Relaxed structures: CdNi on amorphous HfO2

The learned potential PET-MAD made the oxide and the electrode by melting and quenching. DFT then relaxed the atoms toward forces of 0.1 eV/Å.

A periodic stack of oxide and electrode (Cd38Hf42Ni37O84), relaxed in r2SCAN:
201
Lattice="10.5 0 0 0 10.5 0 0 0 27.5557" pbc="T T T"
Hf 5.783 4.565 0.084
Hf 1.229 2.093 0.262
Hf 10.467 9.341 0.405
O 8.1 5.887 0.648
O 9.83 2.821 0.742
Hf 7.928 1.882 0.868
O 1.357 0.236 1.038
O 0.247 5.359 1.006
O 5.794 2.587 1.201
O 9.17 0.125 1.307
O 1.573 8.338 1.371
O 6.975 7.927 1.71
O 4.099 10.379 1.685
O 6.796 0.284 1.849
O 2.552 5.992 1.79
O 9.683 8.085 1.834
O 5.791 5.224 2.035
O 1.55 2.988 2.08
O 7.993 3.59 2.314
Hf 0.88 6.762 2.535
Hf 10.056 3.804 2.63
Hf 7.588 6.08 2.609
Hf 2.398 9.753 2.636
Hf 8.191 9.319 2.673
Hf 5.814 3.502 3.129
Hf 5.414 0.413 3.288
O 4.216 2.028 3.262
O 9.567 5.689 3.312
O 1.625 0.766 3.737
Hf 2.505 2.92 3.846
O 1.239 4.626 4.015
O 8.063 7.527 3.987
O 1.564 8.207 3.959
O 9.64 2.554 4.125
O 4.027 9.594 4.095
O 6.656 1.982 4.205
O 9.255 10.106 4.245
O 6.652 9.627 4.343
O 4.243 4.174 4.385
O 7.169 4.883 4.41
Hf 0.098 0.996 5.088
Hf 7.899 3.021 5.533
Hf 8.731 6.37 5.47
O 1.479 2.578 5.578
Hf 4.922 8.678 5.71
O 5.445 6.79 5.761
O 0.257 6.565 5.882
Hf 7.991 9.806 5.938
Hf 1.369 8.271 5.954
O 9.293 4.441 6.126
Hf 0.962 4.557 6.092
Hf 4.807 4.971 6.126
O 8.689 1.249 6.264
O 0.505 9.952 6.311
O 2.798 5.22 6.431
O 6.312 3.624 6.583
O 8.523 8.008 6.56
O 3.184 8.474 6.578
O 6.156 9.752 6.835
Cd 3.129 4.191 8.711
Cd 0.67 2.817 8.848
Cd 5.733 2.991 8.848
Cd 6.303 0.108 9.007
Cd 3.032 0.535 9.18
Cd 9.476 7.013 9.548
Cd 5.726 5.77 9.64
Cd 9.275 0.256 9.818
Cd 8.298 4.326 9.961
Cd 1.126 8.862 10.302
Cd 4.477 8.15 10.421
Cd 2.16 6.116 10.578
Ni 7.412 1.881 10.76
Ni 1.14 0.975 10.972
Ni 9.813 2.518 10.991
Cd 4.729 1.686 11.258
Cd 2.331 3.408 11.64
Ni 6.271 3.841 11.665
Ni 3.163 9.954 11.667
Cd 6.642 9.886 11.845
Cd 10.38 4.99 12.021
Cd 9.15 8.604 12.205
Cd 4.518 5.741 12.427
Cd 7.523 6.197 12.354
Ni 8.89 0.871 12.526
Ni 2.424 7.805 12.515
Ni 8.479 3.436 12.762
Ni 0.944 9.928 12.784
Ni 2.641 1.256 12.998
Ni 0.342 2.224 13.048
Ni 4.699 8.47 13.038
Ni 6.739 1.898 13.14
Ni 2.099 5.407 13.398
Ni 4.869 0.35 13.505
Ni 4.471 2.879 13.528
Ni 6.344 4.369 14.008
Cd 0.319 7.186 14.082
Ni 2.883 9.598 14.093
Ni 9.738 9.994 14.346
Ni 2.264 3.113 14.397
Ni 0.063 4.235 14.495
Cd 7.236 9.94 14.713
Ni 1.14 0.911 14.823
Ni 4.036 4.896 14.85
Cd 5.844 6.933 14.862
Ni 3.087 7.23 14.858
Cd 9 2.11 15.011
Cd 8.376 5.499 15.212
Ni 3.56 1.042 15.341
Ni 4.844 9.265 15.325
Ni 1.15 9.195 15.547
Cd 6.037 2.268 15.614
Ni 1.877 4.948 15.782
Ni 9.396 8.409 16.089
Ni 0.883 2.771 16.342
Ni 5.815 4.828 16.457
Ni 10.021 0.237 16.574
Cd 3.605 3.165 16.834
Ni 3.181 8.691 16.808
Cd 1.105 7.041 16.885
Ni 10.187 4.777 16.951
Ni 3.732 6.067 17.058
Cd 2.009 0.556 17.388
Cd 4.944 0.197 17.503
Cd 5.67 7.779 17.696
Cd 7.77 9.806 17.698
Cd 7.734 3.826 17.796
Cd 8.555 6.703 18.055
Cd 9.868 1.998 18.365
Cd 1.825 4.57 18.482
Cd 0.094 9.145 18.539
Cd 5.148 4.882 18.995
Cd 3.03 7.551 19.198
Ni 9.821 4.372 19.288
Ni 0.401 6.636 19.311
O 7.591 6.033 20.854
O 5.582 3.833 21.031
O 9.686 3.973 21.18
O 0.366 6.62 21.167
O 2.758 8.563 21.225
O 0.652 0.151 21.397
O 9.32 8.998 21.417
Hf 7.687 4.079 21.452
O 7.722 1.984 21.565
Hf 0.996 4.739 21.556
Hf 7.579 7.881 21.577
O 5.604 8.114 21.637
Hf 0.81 8.495 21.674
O 2.416 3.144 21.758
O 4.074 0.564 21.868
O 7.186 10.08 21.922
Hf 9.048 0.383 22.32
Hf 2.096 1.192 22.324
O 2.701 5.783 22.29
Hf 4.208 4.353 22.447
Hf 5.998 1.143 22.486
Hf 4.185 9.022 22.554
O 5.428 5.786 23.025
O 10.495 1.724 23.206
O 8.289 7.171 23.347
O 7.664 4.17 23.473
O 5.014 2.728 23.58
O 0.722 4.682 23.614
O 0.715 7.661 23.578
O 2.222 10.015 23.556
O 7.513 1.27 23.983
O 5.508 10.144 23.978
O 3.682 7.756 24.093
O 8.981 9.651 24.117
Hf 6.886 5.936 24.236
Hf 2.122 6.253 24.259
O 2.407 1.948 24.377
O 3.319 4.609 24.458
Hf 0.498 2.953 24.64
Hf 9.704 7.787 24.929
Hf 7.303 2.87 25.238
O 6.453 7.845 25.156
Hf 7.272 10.084 25.194
Hf 3.916 2.982 25.404
O 9.273 3.495 25.442
Hf 1.965 0.003 25.457
O 5.979 4.487 25.519
O 8.376 6.27 25.816
O 0.402 6.195 25.94
Hf 4.519 7.991 25.903
O 0.713 9.035 26.032
O 0.483 1.261 26.101
O 5.508 1.895 26.074
O 2.933 6.735 26.22
O 3.562 9.699 26.42
O 7.812 1.099 26.544
O 1.274 3.782 26.562
O 8.729 8.8 26.601
O 3.069 1.592 26.886
Hf 9.492 4.902 26.934
O 6.004 9.46 26.909
O 7.583 3.612 27.199
O 3.844 4.185 27.239
O 5.467 6.596 27.183
Hf 7.259 7.553 27.286
Hf 4.812 0.533 27.469
Hf 2.195 5.431 27.507

A periodic stack of oxide and electrode (Cd38Hf42Ni37O84), relaxed in r2SCAN:
201
Lattice="10.5 0 0 0 10.5 0 0 0 27.3954" pbc="T T T"
O 3.75 3.807 -0.002
O 7.229 0.894 0.053
O 9.924 0.164 0.249
Hf 3.07 1.84 0.31
O 8.813 3.354 0.526
O 1.837 5.813 0.544
Hf 6.151 6.966 0.537
Hf 5.643 10.299 0.644
Hf 6.841 2.815 0.657
O 4.495 8.579 0.927
O 4.349 6.154 1.02
O 1.594 8.438 0.982
O 7.133 8.78 1.1
O 4.987 1.768 1.35
O 9.932 5.455 1.281
O 9.683 8.238 1.427
O 2.432 0.459 1.702
Hf 0.216 3.585 1.659
O 7.467 6.249 1.943
Hf 0.378 9.984 1.855
O 2.273 3.056 1.978
Hf 3.869 4.48 2.086
Hf 0.673 6.843 2.098
O 5.832 4.013 2.206
O 0.109 1.66 2.434
O 7.439 2.166 2.598
O 5.63 10.31 2.691
Hf 8.086 8.137 2.891
O 9.024 10.112 2.925
O 1.052 5.01 3.188
O 2.52 7.522 3.185
Hf 4.159 8.92 3.198
Hf 7.419 4.627 3.446
Hf 2.233 1.519 3.504
Hf 5.683 1.706 3.549
O 5.77 7.82 3.465
O 9.266 3.659 3.682
O 9.767 7.201 3.719
Hf 8.992 1.414 3.802
O 3.91 2.813 3.773
O 3.879 5.363 3.835
O 1.192 10.135 3.853
O 3.849 0.331 4.305
O 7.485 6.179 4.629
O 6.212 3.651 4.733
O 7.154 1.005 4.871
O 1.066 2.375 4.85
O 7.801 8.663 4.858
Hf 0.528 4.254 4.972
Hf 2.829 6.721 5.054
O 3.97 8.401 5.226
Hf 4.352 4.028 5.475
O 9.606 0.588 5.563
Hf 5.992 7.525 5.567
O 1.094 7.62 5.65
O 2.301 4.807 5.802
Hf 9.168 7.037 5.769
Hf 0.716 9.628 5.758
O 4.727 6.005 6.085
O 9.843 5.234 6.195
Hf 7.907 10.107 6.248
Hf 4.13 0.165 6.339
O 4.351 2.127 6.319
O 5.868 9.565 6.441
O 9.57 8.845 6.7
O 2.25 10.287 6.759
O 7.441 7.174 6.952
Cd 1.894 5.715 8.588
Cd 3.983 3.189 8.945
Cd 7.09 6.995 9.09
Cd 9.439 5.048 9.291
Cd 8.078 9.861 9.26
Cd 5.513 0.621 9.606
Cd 4.101 7.18 9.607
Cd 9.789 1.55 9.698
Cd 6.85 3.343 9.869
Cd 0.236 7.909 9.858
Cd 2.566 0.833 10.082
Cd 1.186 3.598 10.505
Ni 8.412 7.829 11.176
Ni 7.672 1.328 11.318
Ni 7.645 5.431 11.27
Ni 9.104 3.387 11.448
Ni 6.002 7.257 11.41
Ni 9.536 10.04 11.412
Cd 4.787 4.83 11.48
Ni 6.798 9.599 11.508
Ni 1.439 9.616 11.575
Ni 9.986 5.705 11.754
Cd 4.067 9.148 11.833
Ni 0.686 1.409 12.012
Cd 2.054 6.003 12.209
Ni 10.454 7.951 12.442
Cd 5.403 1.135 12.605
Ni 6.819 3.397 12.563
Cd 2.928 2.765 12.748
Ni 0.416 3.716 13.071
Ni 4.312 6.903 13.165
Ni 6.463 5.738 13.298
Ni 8.427 6.99 13.344
Ni 2.534 0.309 13.431
Ni 8.429 9.389 13.369
Ni 8.67 4.645 13.477
Ni 6.23 8.381 13.49
Cd 8.896 1.742 13.572
Ni 1.996 8.369 13.567
Ni 0.234 10.095 13.555
Ni 4.529 4.505 14.078
Ni 0.191 5.98 14.08
Ni 0.842 1.678 14.554
Ni 4.691 2.174 14.839
Ni 10.03 8.102 14.776
Cd 4.189 9.384 14.882
Cd 6.749 0.206 15.097
Cd 2.632 6.415 15.11
Cd 6.85 3.893 15.287
Cd 2.403 3.651 15.365
Ni 7.621 8.232 15.37
Cd 5.503 6.687 15.498
Ni 9.359 10.323 15.524
Cd 10.023 3.883 15.636
Ni 8.727 6.121 15.57
Ni 2.869 1.058 15.899
Cd 1.352 9.382 16.012
Ni 8.384 1.922 16.366
Ni 0.462 6.409 16.526
Ni 9.214 8.133 16.972
Cd 0.465 1.502 17.143
Cd 5.804 1.921 17.259
Ni 7.21 6.463 17.348
Cd 5.136 4.808 17.928
Cd 3.049 2.732 18.098
Cd 2.58 6.435 18.054
Cd 3.353 10.127 18.111
Cd 8.715 10.444 18.072
Cd 8.017 3.868 18.183
Ni 9.297 6.112 18.209
Cd 5.217 7.731 18.369
Cd 0.535 4.244 18.553
Ni 7.976 8.076 18.99
Cd 0.316 8.191 18.975
Cd 6.192 10.237 19.112
O 2.995 0.889 20.501
O 7.498 4.375 20.533
Hf 8.653 6.093 20.852
O 0.142 6.947 20.873
O 7.703 7.878 20.91
Hf 1.595 2.19 21.105
O 5.743 10.083 21.345
O 2.078 4.114 21.432
O 10.321 1.743 21.673
Hf 4.298 0.737 22.028
O 4.937 2.82 21.982
Hf 1.246 5.921 22.172
Hf 6.683 3.945 22.255
O 9.85 5.137 22.311
Hf 7.205 9.097 22.405
O 9.257 9.757 22.472
O 7.312 5.822 22.626
O 3.312 6.005 22.693
O 2.592 1.934 22.885
O 8.165 3.001 23.139
Hf 3.442 3.886 23.085
O 3.307 9.549 23.06
Hf 9.218 1.154 23.218
O 7.222 0.51 23.336
O 1.339 7.575 23.438
O 5.612 7.949 23.443
O 5.339 4.63 23.865
Hf 3.567 7.656 23.858
O 8.301 8.003 23.93
O 1.277 4.674 23.956
Hf 10.302 8.749 23.969
O 4.784 0.892 24.094
Hf 9.613 4.323 24.098
O 0.659 0.077 24.322
Hf 6.929 6.69 24.469
O 10.17 2.503 24.599
Hf 3.081 0.112 24.841
O 3.299 3.517 25.06
O 7.975 5.005 25.091
Hf 6.505 0.801 25.246
O 8.725 0.404 25.34
O 2.922 6.275 25.583
O 3.214 8.763 25.608
Hf 5.08 4.418 25.867
O 10.309 5.122 25.933
O 5.437 6.531 25.931
O 10.081 8.504 25.88
O 6.194 2.724 25.991
Hf 1.801 4.676 26.026
Hf 0.06 1.218 26.058
O 6.52 9.462 26.072
O 1.967 0.797 26.366
O 4.402 0.608 26.569
O 7.866 7.156 26.632
Hf 8.528 9.234 26.865
Hf 8.666 5.326 27.098
O 0.995 2.942 27.178
O 6.615 4.817 27.337
Hf 3.004 7.455 27.333

A periodic stack of oxide and electrode (Cd38Hf42Ni37O84), relaxed in r2SCAN:
201
Lattice="10.5 0 0 0 10.5 0 0 0 27.4684" pbc="T T T"
O 5.532 4.236 0.07
Hf 1.162 1.211 0.415
O 3.025 8.12 0.546
O 0.65 9.755 0.504
O 9.336 1.183 0.646
Hf 4.817 6.246 0.57
O 9.307 7.964 0.742
O 7.387 9.755 0.695
Hf 7.895 4.39 0.772
O 6.963 6.143 0.78
Hf 3.887 3.371 1.114
O 5.532 1.716 1.251
Hf 0.997 7.921 1.3
O 1.91 3.933 1.649
O 5.376 7.91 1.691
Hf 7.435 7.958 1.689
O 2.625 0.386 1.758
Hf 4.169 9.615 1.821
O 9.692 4.042 1.9
O 4.343 5.17 2.199
O 0.677 1.601 2.416
Hf 9.217 2.017 2.519
O 7.449 3.269 2.484
O 0.551 6.441 2.61
O 4.165 2.806 3.073
O 0.194 8.956 3.064
O 2.801 8.745 3.211
O 7.819 0.841 3.298
Hf 6.013 1.921 3.262
Hf 0.777 4.474 3.354
O 7.735 6.267 3.392
O 4.962 0.012 3.479
Hf 1.367 0.051 3.523
O 7.365 8.771 3.458
Hf 4.049 4.557 4.177
O 2.389 5.702 4.211
O 9.705 3.075 4.268
Hf 10.202 7.415 4.388
O 2.056 3.32 4.519
O 6.088 3.715 4.549
Hf 8.124 4.55 4.524
O 10.124 0.537 4.656
O 4.86 6.524 4.667
O 9.992 5.451 4.76
Hf 3.03 7.536 4.76
Hf 6.749 7.317 4.915
O 2.63 0.605 5.029
Hf 7.991 10.131 5.005
O 6.326 1.212 5.289
O 8.762 8.26 5.443
Hf 4.644 10.348 5.545
O 1.192 7.821 5.572
O 6.314 9.15 5.791
O 7.375 5.774 5.968
Hf 9.695 1.996 6.077
Hf 2.603 2.337 6.122
O 8.057 3.241 6.241
O 4.102 3.819 6.16
O 3.71 8.731 6.159
Hf 5.883 2.828 6.471
O 8.571 0.519 6.772
O 4.369 1.392 6.85
O 0.877 2.298 7.029
Cd 1.534 8.539 7.794
Cd 7.917 5.019 8.118
Cd 7.937 0.223 9.022
Cd 8.311 7.682 9.164
Cd 6.387 2.992 9.445
Cd 3.022 9.42 9.969
Ni 9.107 5.541 10.31
Cd 1.01 4.589 10.572
Cd 4.583 1.208 10.654
Cd 0.332 7.532 10.674
Cd 3.928 4.153 10.768
Cd 8.757 3.076 11.101
Cd 5.743 9.025 11.071
Ni 8.328 9.259 11.12
Cd 6.747 5.581 11.423
Ni 7.203 0.936 11.45
Cd 1.881 1.809 11.458
Cd 3.539 6.979 11.802
Ni 6.021 3.041 12.217
Cd 9.767 0.565 12.307
Cd 1.835 9.359 12.681
Cd 9.781 5.208 12.874
Ni 3.784 2.847 13.049
Ni 2.406 4.781 12.987
Ni 4.851 5.019 13.172
Ni 1.246 6.903 13.218
Cd 9.458 8.285 13.318
Ni 7.315 9.759 13.262
Cd 5.245 0.72 13.535
Cd 5.85 7.593 13.642
Ni 2.604 1.005 13.94
Cd 7.957 2.157 14.001
Cd 0.677 2.712 13.955
Cd 7.21 5.176 14.38
Ni 0.481 10.352 14.624
Ni 5.507 3.163 14.689
Cd 3.393 6.559 14.84
Ni 1.109 5.219 14.94
Ni 9.445 6.515 15.142
Ni 3.039 3.41 15.201
Ni 9.465 4.133 15.378
Ni 0.787 7.931 15.395
Ni 5.73 9.478 15.425
Cd 3.087 9.368 15.499
Cd 8.517 9.946 15.572
Ni 4.083 1.296 15.878
Ni 7.184 7.515 15.912
Ni 6.447 1.22 16.012
Ni 1.693 1.234 16.105
Ni 9.737 1.718 16.07
Ni 7.372 3.38 16.334
Ni 0.94 3.412 16.544
Ni 5.82 5.446 16.608
Ni 8.219 5.559 16.945
Ni 4.853 7.581 16.854
Ni 0.484 9.867 16.913
Ni 4.957 3.285 16.996
Ni 0.163 5.681 17.083
Cd 2.97 5.116 17.22
Cd 9.327 7.931 17.565
Ni 2.831 2.524 17.706
Ni 9.38 3.623 17.768
Cd 6.777 9.4 17.836
Cd 1.817 7.679 17.886
Cd 8.046 1.447 18.164
Cd 2.677 10.39 18.314
Ni 6.837 6.842 18.402
Cd 5.148 1.175 18.473
Cd 0.395 1.635 18.6
Cd 6.792 4.152 18.826
Ni 1.069 4.261 18.777
Ni 4.724 5.889 18.886
Cd 4.568 8.503 19.319
Ni 4.226 3.522 19.389
Cd 9.299 5.656 19.453
O 1.286 0.711 20.637
O 1.494 7.466 20.573
O 3.899 5.37 20.659
Hf 1.955 5.515 20.801
O 4.203 2.374 20.987
O 9.406 9.145 21.157
Hf 0.981 9.269 21.245
Hf 5.515 6.2 21.53
O 1.479 3.557 21.556
O 4.889 8.184 21.618
O 7.924 1.799 21.671
Hf 2.469 1.804 21.847
O 6.425 4.264 21.813
Hf 5.999 2.206 22.128
O 9.711 5.176 22.184
O 6.215 0.113 22.277
Hf 8.39 10.455 22.339
Hf 9.233 7.347 22.501
O 7.288 6.487 22.604
O 2.431 10.01 22.598
Hf 4.535 9.718 22.807
O 2.08 5.633 22.929
O 0.465 8.27 23.003
Hf 7.948 4.551 23.226
O 10.073 0.272 23.344
O 4.176 1.355 23.267
Hf 0.701 4.148 23.402
O 7.917 8.705 23.396
O 4.786 6.294 23.462
O 1.759 2.349 23.787
O 6.796 2.862 23.911
O 9.445 3.375 24.227
O 9.254 6.343 24.289
Hf 6.541 7.373 24.492
O 5.155 8.994 24.53
Hf 0.901 9.703 24.452
Hf 3.157 5.897 24.663
O 4.049 3.908 24.882
O 6.932 5.286 24.905
O 2.414 7.781 24.967
Hf 3.299 1.927 25.09
O 1.411 4.787 25.233
O 2.703 10.431 25.393
Hf 5.91 3.671 25.559
O 10.183 8.662 25.643
O 5.229 1.714 25.799
Hf 9.292 2.174 25.84
O 8.021 0.508 25.864
O 0.174 0.643 25.943
O 4.817 6.947 26.051
O 7.616 7.823 26.098
Hf 3.726 8.753 26.108
Hf 9.373 6.844 26.187
O 7.562 2.876 26.832
O 9.291 4.983 26.941
O 0.304 2.893 26.958
O 2.844 2.246 27.126
Hf 9.224 9.807 27.09
Hf 6.386 0.773 27.155
O 3.159 5.169 27.249
O 0.751 6.662 27.228
Hf 1.147 4.697 27.298
O 4.822 9.986 27.355

A periodic stack of oxide and electrode (Cd38Hf42Ni37O84), relaxed in r2SCAN:
201
Lattice="10.5 0 0 0 10.5 0 0 0 27.4174" pbc="T T T"
Hf 5.703 1.98 0.056
Hf 8.392 4.796 0.104
Hf 8.897 9.2 0.187
Hf 5.781 6.908 0.355
O 2.064 0.355 0.617
O 4.635 0.368 0.708
O 7.105 8.65 0.847
O 1.494 5.3 0.984
O 9.992 7.658 1.002
O 2.057 8.079 1.129
O 7.152 1.075 1.28
O 5.287 3.348 1.399
O 7.166 5.736 1.523
O 4.079 5.828 1.542
O 4.62 8.386 1.473
O 2.768 3.142 1.733
O 9.577 4.765 1.687
O 0.089 2.217 1.784
O 9.77 10.109 1.752
Hf 5.933 9.996 2.248
Hf 2.893 1.068 2.38
Hf 0.871 4.042 2.434
Hf 8.73 1.47 2.593
Hf 0.415 8.403 2.683
Hf 4.341 4.153 2.915
Hf 3.738 7.327 3.043
O 7.853 3.188 3.115
O 4.6 0.663 3.187
O 1.907 9.939 3.156
Hf 8.298 5.2 3.282
O 1.73 7.016 3.498
O 9.451 7.015 3.453
O 7.532 10.467 3.538
O 5.068 5.842 3.815
O 5.226 8.707 3.823
O 2.423 4.527 3.881
O 2.119 1.871 4.082
O 10.069 4.221 4.149
O 9.659 1.259 4.499
O 4.757 3.128 4.615
O 10.384 9.129 4.597
Hf 1.229 0.146 4.994
O 7.611 6.1 5.044
O 3.531 7.389 5.172
Hf 1.903 6.047 5.37
Hf 9.182 7.51 5.394
Hf 7.959 0.227 5.462
Hf 2.716 3.1 5.711
Hf 4.628 9.217 5.677
Hf 9.972 2.985 5.804
O 5.969 0.35 5.868
Hf 5.365 6.009 5.852
O 2.809 9.976 5.917
O 7.954 2.173 6.178
Hf 5.834 2.522 6.199
O 1.118 4.238 6.212
O 3.533 5.067 6.233
O 0.292 6.83 6.223
O 0.982 1.753 6.315
O 8.328 9.045 6.344
O 6.139 4.397 6.776
O 5.524 7.787 6.751
O 4.007 2.255 6.979
Cd 9.918 4.342 8.641
Cd 7.038 4.201 8.943
Cd 5.61 9.37 9.09
Cd 4.237 1.683 9.156
Cd 9.534 9.341 9.325
Cd 1.416 0.473 9.465
Cd 7.333 1.22 9.505
Cd 3.002 8.221 9.653
Cd 8.136 6.733 9.937
Cd 2.924 4.544 10.017
Cd 0.591 6.435 10.426
Cd 5.327 6.124 10.557
Ni 5.465 3.368 10.869
Ni 7.4 9.232 10.948
Cd 0.738 2.892 10.967
Ni 3.414 10.399 11.022
Ni 1.063 9.051 11.243
Ni 3.359 2.297 11.496
Ni 5.008 8.563 11.526
Cd 9.439 0.365 11.802
Ni 2.902 6.742 11.75
Ni 9.397 8.134 11.768
Cd 5.83 0.6 11.936
Cd 7.804 2.877 12.057
Ni 1.553 0.746 12.332
Ni 7.038 7.297 12.311
Ni 3.951 4.603 12.388
Ni 1.61 4.895 12.581
Ni 6.332 4.898 12.726
Ni 2.868 8.873 12.798
Cd 9.094 5.652 12.901
Ni 0.831 7.225 12.958
Ni 5.096 2.703 13.221
Ni 4.824 6.73 13.172
Ni 3.666 0.651 13.375
Ni 0.436 9.488 13.542
Ni 2.593 2.883 13.64
Cd 10.394 3.096 13.728
Cd 5.65 9.025 14.053
Ni 2.771 6.857 14.275
Cd 8.604 8.388 14.255
Cd 8.361 1.065 14.384
Ni 6.75 6.38 14.548
Ni 0.735 5.484 14.67
Cd 7.117 3.589 14.903
Cd 4.344 4.546 14.955
Cd 1.6 0.856 15.09
Ni 3.253 9.285 15.077
Cd 5.283 1.141 15.403
Cd 0.806 7.971 15.634
Ni 1.529 3.493 15.727
Ni 4.72 7.074 15.725
Cd 8.971 5.916 15.941
Ni 9.783 10.128 15.939
Ni 7.34 9.853 16.042
Ni 6.92 7.629 16.556
Ni 6.288 5.334 16.692
Cd 2.521 5.674 16.718
Ni 5.148 9.23 16.707
Ni 7.679 1.446 16.96
Cd 10.192 2.04 16.978
Ni 3.321 0.188 17.056
Ni 3.017 8.207 17.126
Ni 5.946 3.009 17.291
Ni 8.194 3.836 17.316
Cd 3.333 2.776 17.39
Cd 8.825 8.782 17.947
Cd 1.026 9.928 17.911
Cd 0.097 4.736 18.063
Cd 5.48 0.618 18.488
Cd 5.103 7.318 18.523
Cd 7.702 6.03 18.779
Cd 1.835 6.979 19.099
Ni 3.373 9.315 19.157
Cd 7.807 2.383 19.34
O 0.27 7.841 20.555
O 1.261 1.262 20.921
O 5.09 0.919 21.091
Hf 1.081 9.568 21.116
O 3.16 9.781 21.086
O 3.946 3.387 21.297
O 7.093 8.731 21.426
O 7.548 2.319 21.522
Hf 3.144 1.433 21.552
O 8.994 5.651 21.552
O 10.01 3.169 21.736
O 6.312 4.654 21.701
Hf 7.19 6.698 21.746
Hf 5.093 9.312 21.748
O 2.142 5.832 21.847
O 5.123 7.113 21.751
O 9.85 10.319 21.85
Hf 4.054 5.345 21.968
Hf 5.711 2.619 22.233
Hf 0.315 6.614 22.162
Hf 8.364 3.955 22.482
Hf 0.112 1.655 22.721
O 1.258 8.395 22.899
Hf 8.223 9.675 22.931
O 8.979 7.778 22.961
O 1.99 0.531 23.123
O 6.293 10.411 23.137
O 4.097 1.879 23.387
O 4.168 9.015 23.577
O 4.485 4.9 23.802
O 7.35 5.787 23.782
O 8.974 0.899 23.89
O 1.375 2.95 23.923
O 6.728 3.084 23.984
O 10.419 5.896 24.041
O 9.231 3.481 24.27
Hf 2.277 9.385 24.324
O 7.495 8.765 24.791
Hf 8.77 7 24.893
Hf 2.833 1.879 24.993
Hf 6.024 4.769 25.043
Hf 5.648 9.735 24.991
Hf 0.433 4.231 25.264
Hf 8.253 1.998 25.415
O 1.243 0.561 25.493
O 3.722 0.022 25.584
O 6.515 0.884 25.842
O 1.99 5.478 25.977
O 9.904 8.246 26.023
O 2.163 8.297 26.008
O 4.23 2.877 26.23
O 7.283 6.228 26.328
O 9.8 5.686 26.417
O 5.047 8.356 26.403
O 1.716 2.964 26.532
O 7.066 3.474 26.571
O 4.837 5.483 26.583
O 9.197 0.556 26.686
O 9.664 3.07 26.65
Hf 0.95 6.997 27.112
Hf 0.488 1.394 27.228
Hf 3.157 4.469 27.332
Hf 3.362 9.291 27.405
